Relaxed structures from a DFT study of these cases:
- PCl3 adsorbed on bare Si(100), with buckled dimers (p(2×2))
- the reaction PCl3 → PCl2* + Cl* on bare Si(100), with buckled dimers (p(2×2))
- the reaction PCl3 → PCl* + Cl* + Cl* on bare Si(100), with buckled dimers (p(2×2))

They can include metastable forms and reference structures, such as a clean host or a free molecule. Learned potentials proposed many of the starting structures, and made any amorphous part.

A slab (Cl3H16PSi56), relaxed in r2SCAN+rVV10 with the first 32 atoms held:
76
Lattice="10.8715 0 0 0 10.8715 0 0 0 27.5" pbc="T T F"
H 0.814 0.798 6.007
H 6.227 0.815 6
H 1.92 1.904 6.007
H 7.338 1.927 6
H 3.515 3.532 6.007
H 8.969 3.509 6
H 4.622 4.638 6.007
H 10.08 4.62 6
H 6.25 6.233 6.007
H 0.791 6.251 6
H 7.356 7.339 6.007
H 1.903 7.362 6
H 3.533 8.945 6
H 8.951 8.968 6.007
H 4.644 10.056 6
H 10.057 10.074 6.007
Si 0 0 6.928
Si 5.436 0 6.928
Si 2.718 2.718 6.928
Si 8.154 2.718 6.928
Si 0 5.436 6.928
Si 5.436 5.436 6.928
Si 2.718 8.154 6.928
Si 8.154 8.154 6.928
Si 4.077 1.359 8.287
Si 9.513 1.359 8.287
Si 1.359 4.077 8.287
Si 6.795 4.077 8.287
Si 4.077 6.795 8.287
Si 9.513 6.795 8.287
Si 1.359 9.513 8.287
Si 6.795 9.513 8.287
Si 8.143 0.011 9.644
Si 5.477 2.683 9.643
Si 10.826 2.762 9.643
Si 2.708 5.448 9.644
Si 8.173 5.414 9.642
Si 0.04 8.112 9.643
Si 5.394 8.196 9.639
Si 2.722 10.865 9.648
Si 1.328 1.382 10.912
Si 4.098 4.066 10.914
Si 6.78 6.806 10.886
Si 9.527 9.491 10.909
Si 6.819 1.351 11.089
Si 9.499 4.09 11.109
Si 1.374 6.771 11.092
Si 4.058 9.53 11.091
Si 2.719 2.719 12.234
Si 5.471 5.422 12.225
Si 8.175 8.112 12.211
Si 10.864 10.866 12.244
Si 5.426 0.021 12.481
Si 8.155 2.709 12.519
Si 0.008 5.436 12.513
Si 2.702 8.165 12.491
Si 4.163 6.743 13.717
Si 6.864 9.435 13.679
Si 9.664 1.358 13.791
Si 4.074 1.506 13.761
Si 1.356 3.92 13.774
Si 6.671 4.103 13.755
Si 9.496 6.926 13.751
Si 1.205 9.506 13.768
Si 2.018 0.691 14.498
Si 3.435 4.671 14.505
Si 8.911 10.151 14.537
Si 7.708 5.893 14.89
Si 6.018 7.605 14.877
Si 0.453 2.268 15.23
Si 5.033 3.139 15.202
Si 10.46 8.543 15.227
Cl 4.034 9.618 16.551
Cl 8.164 5.433 16.868
P 5.469 8.179 17.036
Cl 7.127 9.349 17.445

A slab (Cl3H16PSi56), relaxed in r2SCAN+rVV10 with the first 32 atoms held:
76
Lattice="10.8715 0 0 0 10.8715 0 0 0 27.5" pbc="T T F"
H 0.814 0.798 6.007
H 6.227 0.815 6
H 1.92 1.904 6.007
H 7.338 1.927 6
H 3.515 3.532 6.007
H 8.969 3.509 6
H 4.622 4.638 6.007
H 10.08 4.62 6
H 6.25 6.233 6.007
H 0.791 6.251 6
H 7.356 7.339 6.007
H 1.903 7.362 6
H 3.533 8.945 6
H 8.951 8.968 6.007
H 4.644 10.056 6
H 10.057 10.074 6.007
Si 0 0 6.928
Si 5.436 0 6.928
Si 2.718 2.718 6.928
Si 8.154 2.718 6.928
Si 0 5.436 6.928
Si 5.436 5.436 6.928
Si 2.718 8.154 6.928
Si 8.154 8.154 6.928
Si 4.077 1.359 8.287
Si 9.513 1.359 8.287
Si 1.359 4.077 8.287
Si 6.795 4.077 8.287
Si 4.077 6.795 8.287
Si 9.513 6.795 8.287
Si 1.359 9.513 8.287
Si 6.795 9.513 8.287
Si 5.481 2.677 9.636
Si 10.81 2.763 9.636
Si 8.158 5.421 9.646
Si 2.696 5.482 9.636
Si 0.044 8.121 9.648
Si 2.728 10.855 9.641
Si 8.172 0.001 9.653
Si 5.403 8.162 9.652
Si 1.308 1.363 10.88
Si 4.094 4.088 10.859
Si 6.776 6.775 10.95
Si 9.567 9.5 10.951
Si 6.837 1.343 11.077
Si 9.481 4.104 11.099
Si 1.376 6.808 11.116
Si 4.056 9.499 11.077
Si 2.623 2.817 12.095
Si 8.158 8.149 12.242
Si 0.05 0 12.31
Si 5.409 5.387 12.282
Si 5.469 10.833 12.422
Si 8.177 2.688 12.521
Si 10.854 5.457 12.489
Si 2.724 8.18 12.556
Si 3.947 1.454 13.412
Si 1.339 3.952 13.698
Si 9.713 1.392 13.806
Si 6.711 4.056 13.827
Si 4.204 6.75 13.765
Si 9.527 6.957 13.773
Si 6.819 9.38 13.755
Si 1.285 9.585 13.888
Si 7.468 6.159 14.526
Si 8.88 10.212 14.502
Si 2.161 0.784 14.794
Si 4.705 3.179 14.802
Si 3.103 4.977 14.854
Si 5.883 7.7 15.155
Si 10.423 8.629 15.211
Si 0.438 2.405 15.265
P 3.859 1.578 16.324
Cl 5.323 0.153 16.526
Cl 2.614 5.44 16.818
Cl 3.442 2.056 18.276

A slab (Cl3H16PSi56), relaxed in r2SCAN+rVV10 with the first 32 atoms held:
76
Lattice="10.8715 0 0 0 10.8715 0 0 0 27.5" pbc="T T F"
H 0.814 0.798 6.007
H 6.227 0.815 6
H 1.92 1.904 6.007
H 7.338 1.927 6
H 3.515 3.532 6.007
H 8.969 3.509 6
H 4.622 4.638 6.007
H 10.08 4.62 6
H 6.25 6.233 6.007
H 0.791 6.251 6
H 7.356 7.339 6.007
H 1.903 7.362 6
H 3.533 8.945 6
H 8.951 8.968 6.007
H 4.644 10.056 6
H 10.057 10.074 6.007
Si 0 0 6.928
Si 5.436 0 6.928
Si 2.718 2.718 6.928
Si 8.154 2.718 6.928
Si 0 5.436 6.928
Si 5.436 5.436 6.928
Si 2.718 8.154 6.928
Si 8.154 8.154 6.928
Si 4.077 1.359 8.287
Si 9.513 1.359 8.287
Si 1.359 4.077 8.287
Si 6.795 4.077 8.287
Si 4.077 6.795 8.287
Si 9.513 6.795 8.287
Si 1.359 9.513 8.287
Si 6.795 9.513 8.287
Si 8.141 0.008 9.646
Si 5.478 2.673 9.644
Si 10.829 2.761 9.639
Si 2.711 5.449 9.646
Si 8.166 5.424 9.64
Si 0.046 8.112 9.644
Si 5.387 8.203 9.64
Si 2.727 10.862 9.646
Si 1.337 1.381 10.905
Si 4.095 4.054 10.909
Si 6.772 6.818 10.888
Si 9.535 9.494 10.909
Si 6.805 1.33 11.098
Si 9.496 4.094 11.09
Si 1.389 6.785 11.099
Si 4.055 9.535 11.103
Si 2.719 2.716 12.233
Si 5.441 5.444 12.219
Si 8.146 8.148 12.219
Si 0.001 10.87 12.234
Si 8.163 2.698 12.486
Si 0.02 5.427 12.486
Si 2.722 8.166 12.524
Si 5.424 10.868 12.523
Si 6.658 4.056 13.722
Si 9.533 6.931 13.723
Si 9.667 1.364 13.762
Si 4.047 1.514 13.76
Si 1.355 3.923 13.761
Si 4.233 6.792 13.76
Si 6.799 9.359 13.759
Si 1.204 9.542 13.76
Si 3.417 4.732 14.477
Si 7.505 6.084 14.462
Si 8.86 10.174 14.478
Si 2.037 0.68 14.723
Si 5.004 3.175 15.172
Si 5.941 7.652 15.174
Si 10.415 8.585 15.173
Si 0.381 2.339 15.264
P 2.61 0.103 16.87
Cl 4.035 9.532 16.882
Cl 3.362 1.601 17.987
Cl 1.106 10.24 17.991

A slab (Cl3H16PSi56), relaxed in r2SCAN+rVV10 with the first 32 atoms held:
76
Lattice="10.8715 0 0 0 10.8715 0 0 0 27.5" pbc="T T F"
H 0.814 0.798 6.007
H 6.227 0.815 6
H 1.92 1.904 6.007
H 7.338 1.927 6
H 3.515 3.532 6.007
H 8.969 3.509 6
H 4.622 4.638 6.007
H 10.08 4.62 6
H 6.25 6.233 6.007
H 0.791 6.251 6
H 7.356 7.339 6.007
H 1.903 7.362 6
H 3.533 8.945 6
H 8.951 8.968 6.007
H 4.644 10.056 6
H 10.057 10.074 6.007
Si 0 0 6.928
Si 5.436 0 6.928
Si 2.718 2.718 6.928
Si 8.154 2.718 6.928
Si 0 5.436 6.928
Si 5.436 5.436 6.928
Si 2.718 8.154 6.928
Si 8.154 8.154 6.928
Si 4.077 1.359 8.287
Si 9.513 1.359 8.287
Si 1.359 4.077 8.287
Si 6.795 4.077 8.287
Si 4.077 6.795 8.287
Si 9.513 6.795 8.287
Si 1.359 9.513 8.287
Si 6.795 9.513 8.287
Si 8.144 0.012 9.644
Si 5.476 2.676 9.643
Si 10.83 2.76 9.639
Si 2.707 5.447 9.644
Si 8.158 5.429 9.648
Si 0.042 8.12 9.643
Si 5.391 8.198 9.643
Si 2.737 10.85 9.642
Si 1.344 1.37 10.886
Si 4.092 4.056 10.909
Si 6.764 6.817 10.913
Si 9.533 9.502 10.914
Si 6.809 1.336 11.092
Si 9.494 4.095 11.091
Si 1.384 6.787 11.089
Si 4.064 9.525 11.109
Si 2.74 2.676 12.209
Si 5.428 5.43 12.247
Si 8.156 8.155 12.234
Si 0.034 10.858 12.226
Si 5.444 0 12.513
Si 8.137 2.729 12.492
Si 10.861 5.458 12.48
Si 2.72 8.145 12.52
Si 9.598 1.309 13.718
Si 4.06 1.49 13.75
Si 1.429 4.001 13.676
Si 6.639 4.068 13.77
Si 4.228 6.793 13.793
Si 9.508 6.941 13.76
Si 6.793 9.356 13.774
Si 1.236 9.54 13.755
Si 3.475 4.715 14.54
Si 7.455 6.123 14.501
Si 8.871 10.109 14.507
Si 2.271 0.459 14.891
Si 0.582 2.172 14.876
Si 5.024 3.104 15.23
Si 5.892 7.703 15.229
Si 10.468 8.575 15.201
Cl 9.478 4.192 16.556
Cl 2.729 0.002 16.868
P 0.04 2.752 17.037
Cl 1.702 3.921 17.436

A slab (Cl3H16PSi56), relaxed in r2SCAN+rVV10 with the first 32 atoms held:
76
Lattice="10.8715 0 0 0 10.8715 0 0 0 27.5" pbc="T T F"
H 0.814 0.797 6.007
H 6.227 0.815 6
H 1.92 1.904 6.007
H 7.338 1.927 6
H 3.515 3.532 6.007
H 8.969 3.509 6
H 4.622 4.638 6.007
H 10.08 4.62 6
H 6.25 6.233 6.007
H 0.791 6.251 6
H 7.356 7.339 6.007
H 1.903 7.362 6
H 3.533 8.945 6
H 8.951 8.968 6.007
H 4.644 10.056 6
H 10.057 10.074 6.007
Si 0 0 6.928
Si 5.436 0 6.928
Si 2.718 2.718 6.928
Si 8.154 2.718 6.928
Si 0 5.436 6.928
Si 5.436 5.436 6.928
Si 2.718 8.154 6.928
Si 8.154 8.154 6.928
Si 4.077 1.359 8.287
Si 9.513 1.359 8.287
Si 1.359 4.077 8.287
Si 6.795 4.077 8.287
Si 4.077 6.795 8.287
Si 9.513 6.795 8.287
Si 1.359 9.513 8.287
Si 6.795 9.513 8.287
Si 8.145 0.007 9.646
Si 5.483 2.67 9.642
Si 10.824 2.765 9.642
Si 2.709 5.447 9.643
Si 8.166 5.426 9.644
Si 0.045 8.107 9.644
Si 5.388 8.201 9.642
Si 2.726 10.864 9.646
Si 1.334 1.386 10.903
Si 4.104 4.058 10.896
Si 6.778 6.821 10.896
Si 9.538 9.491 10.908
Si 6.817 1.335 11.099
Si 9.49 4.097 11.102
Si 1.379 6.772 11.099
Si 4.053 9.534 11.1
Si 0.004 0 12.235
Si 2.718 2.731 12.22
Si 5.447 5.438 12.219
Si 8.149 8.156 12.232
Si 5.427 0.005 12.506
Si 8.157 2.71 12.509
Si 0.003 5.431 12.509
Si 2.713 8.155 12.507
Si 4.063 1.518 13.741
Si 4.22 6.783 13.738
Si 9.671 1.362 13.769
Si 1.355 3.921 13.769
Si 6.636 4.056 13.757
Si 9.515 6.941 13.757
Si 6.789 9.375 13.762
Si 1.208 9.509 13.767
Si 2.024 0.687 14.519
Si 3.414 4.733 14.5
Si 7.469 6.103 14.486
Si 8.851 10.177 14.494
Si 0.446 2.273 15.242
Si 4.984 3.15 15.221
Si 5.885 7.684 15.17
Si 10.418 8.599 15.214
Cl 4.034 10.354 16.74
Cl 2.72 7.451 17.03
P 4.28 8.572 17.805
Cl 3.393 9.155 19.598

A slab (H16Si56), relaxed in r2SCAN+rVV10 with the first 32 atoms held:
72
Lattice="10.8715 0 0 0 10.8715 0 0 0 27.5" pbc="T T F"
H 0.814 0.798 6.007
H 6.227 0.815 6
H 1.92 1.904 6.007
H 7.338 1.927 6
H 3.515 3.532 6.007
H 8.969 3.509 6
H 4.622 4.638 6.007
H 10.08 4.62 6
H 6.25 6.233 6.007
H 0.791 6.251 6
H 7.356 7.339 6.007
H 1.903 7.362 6
H 3.533 8.945 6
H 8.951 8.968 6.007
H 4.644 10.056 6
H 10.057 10.074 6.007
Si 0 0 6.928
Si 5.436 0 6.928
Si 2.718 2.718 6.928
Si 8.154 2.718 6.928
Si 0 5.436 6.928
Si 5.436 5.436 6.928
Si 2.718 8.154 6.928
Si 8.154 8.154 6.928
Si 4.077 1.359 8.287
Si 9.513 1.359 8.287
Si 1.359 4.077 8.287
Si 6.795 4.077 8.287
Si 4.077 6.795 8.287
Si 9.513 6.795 8.287
Si 1.359 9.513 8.287
Si 6.795 9.513 8.287
Si 8.11 0.044 9.642
Si 5.449 2.705 9.644
Si 10.859 2.731 9.644
Si 8.198 5.392 9.642
Si 2.675 5.48 9.642
Si 0.014 8.141 9.645
Si 5.423 8.167 9.645
Si 2.762 10.828 9.642
Si 1.38 1.339 10.899
Si 4.056 4.098 10.899
Si 6.816 6.774 10.899
Si 9.492 9.534 10.9
Si 6.775 1.377 11.1
Si 9.533 4.059 11.1
Si 1.341 6.815 11.101
Si 4.095 9.493 11.101
Si 0 0.002 12.226
Si 2.719 2.718 12.225
Si 5.437 5.435 12.226
Si 8.154 8.154 12.225
Si 5.435 0.001 12.509
Si 8.153 2.718 12.506
Si 0.002 5.435 12.509
Si 2.718 8.154 12.512
Si 9.511 1.209 13.76
Si 3.924 1.358 13.761
Si 1.512 4.077 13.76
Si 6.796 4.227 13.761
Si 4.077 6.642 13.761
Si 9.364 6.796 13.759
Si 6.943 9.511 13.759
Si 1.359 9.666 13.761
Si 0.698 2.019 14.495
Si 4.737 3.417 14.495
Si 6.141 7.448 14.49
Si 10.168 8.859 14.489
Si 2.27 0.448 15.219
Si 3.165 4.989 15.218
Si 7.714 5.878 15.216
Si 8.595 10.428 15.215

A slab (Cl3H16PSi56), relaxed in r2SCAN+rVV10 with the first 32 atoms held:
76
Lattice="10.8715 0 0 0 10.8715 0 0 0 27.5" pbc="T T F"
H 0.814 0.798 6.007
H 6.227 0.815 6
H 1.92 1.904 6.007
H 7.338 1.927 6
H 3.515 3.532 6.007
H 8.969 3.509 6
H 4.622 4.638 6.007
H 10.08 4.62 6
H 6.25 6.233 6.007
H 0.791 6.251 6
H 7.356 7.339 6.007
H 1.903 7.362 6
H 3.533 8.945 6
H 8.951 8.968 6.007
H 4.644 10.056 6
H 10.057 10.074 6.007
Si 0 0 6.928
Si 5.436 0 6.928
Si 2.718 2.718 6.928
Si 8.154 2.718 6.928
Si 0 5.436 6.928
Si 5.436 5.436 6.928
Si 2.718 8.154 6.928
Si 8.154 8.154 6.928
Si 4.077 1.359 8.287
Si 9.513 1.359 8.287
Si 1.359 4.077 8.287
Si 6.795 4.077 8.287
Si 4.077 6.795 8.287
Si 9.513 6.795 8.287
Si 1.359 9.513 8.287
Si 6.795 9.513 8.287
Si 5.461 2.694 9.641
Si 10.836 2.743 9.637
Si 8.181 5.401 9.648
Si 2.68 5.484 9.635
Si 5.427 8.148 9.648
Si 2.753 10.841 9.638
Si 8.139 0.031 9.651
Si 0.012 8.143 9.651
Si 1.35 1.35 10.882
Si 4.066 4.1 10.875
Si 6.803 6.76 10.946
Si 9.518 9.53 10.947
Si 6.807 1.372 11.091
Si 9.507 4.065 11.102
Si 1.339 6.809 11.095
Si 4.095 9.492 11.07
Si 2.67 2.771 12.147
Si 0.025 0.021 12.268
Si 5.446 5.365 12.265
Si 8.146 8.158 12.264
Si 8.168 2.703 12.535
Si 10.843 5.455 12.499
Si 2.721 8.163 12.485
Si 5.462 10.844 12.455
Si 3.958 1.426 13.527
Si 1.396 4.001 13.708
Si 4.125 6.701 13.715
Si 9.578 1.233 13.779
Si 6.79 4.173 13.823
Si 9.364 6.808 13.787
Si 6.932 9.525 13.795
Si 1.383 9.636 13.792
Si 6.173 7.454 14.526
Si 10.165 8.876 14.532
Si 4.871 3.152 14.771
Si 0.511 2.2 14.948
Si 3.215 4.892 14.904
Si 2.332 0.586 14.997
Si 7.717 5.865 15.228
Si 8.607 10.457 15.201
P 3.662 0.117 16.702
Cl 4.717 2.115 16.795
Cl 10.847 2.771 16.866
Cl 2.792 5.388 16.868
